Computed properties of Rb3Na6SbAs2O12 (I222)

This crystal was modelled from RbNa2SbO4 (I-42m; itself a constructed crystal) by replacing 66.7% of the Sb by As in an ordered pattern.

Structure relaxed by r2SCAN in the program VASP. Also run on that structure: the hybrid HSE06 (VASP). Relaxed separately: PBEsol (VASP).

Computing times, on virtual CPUs of a shared Intel Xeon server
Method | k-points | One run
r2SCAN (VASP) | 4×4×4 | 3.9 min on 6 CPUs
PBEsol (VASP) | 4×4×4 | 2.6 min on 4 CPUs
LAK (VASP) | 4×4×4 | 7.5 min on 4 CPUs
HLE17 (VASP) | 4×4×4 | 5.9 min on 4 CPUs
HSE06 (VASP) | 2×2×2 | 5.3 min on 16 CPUs
One run is the wall time to compute the 24-atom cell from scratch, at fixed geometry with those k-points, plus any analysis of its bands, orbitals and charges, which differs between methods.

Spin-orbit coupling is left out of the properties listed below, though the crystal holds Sb.

data_Rb3Na6SbAs2O12
_symmetry_space_group_name_H-M 'I222'
_symmetry_Int_Tables_number 23
_cell_length_a 5.834
_cell_length_b 7.554
_cell_length_c 17.509
_cell_angle_alpha 90
_cell_angle_beta 90
_cell_angle_gamma 90
loop_
_atom_site_label
_atom_site_fract_x
_atom_site_fract_y
_atom_site_fract_z
O1 0.1667 0.3691 0.2244
O2 0.3257 0.1261 0.3893
O3 0.3139 0.1456 0.062
Na1 0.0029 0.2426 0.669
Na2 0 0.2649 0
Rb1 0 0 0.1678
Rb2 0 0 0.5
As1 0 0.5 0.1674
Sb1 0.5 0 0

Sb has 4 O at 1.89 Å.

Method | Band gap (eV) | Formation energy (eV/atom) | Volume per atom (Å³) | Harmonic-mean electron mass (m_e)
r2SCAN | 3.67 | −1.862 | 16.08 | 0.530
HSE06 | 4.84 | n/a | n/a | n/a
PBEsol | 2.94 | −1.714 | 16.20 | 0.502

In r2SCAN the gap is nearly direct in this ordered cell; the valence edge is mainly O p; the conduction edge is mainly O p and O s.

At 0 K, the machine-learned potential MACE-MPA-0 finds no imaginary vibration in a supercell of 48 atoms. Its r2SCAN energy of mixing from RbNa2SbO4 and RbNa2AsO4 in the I-42m structure is +3 meV/atom.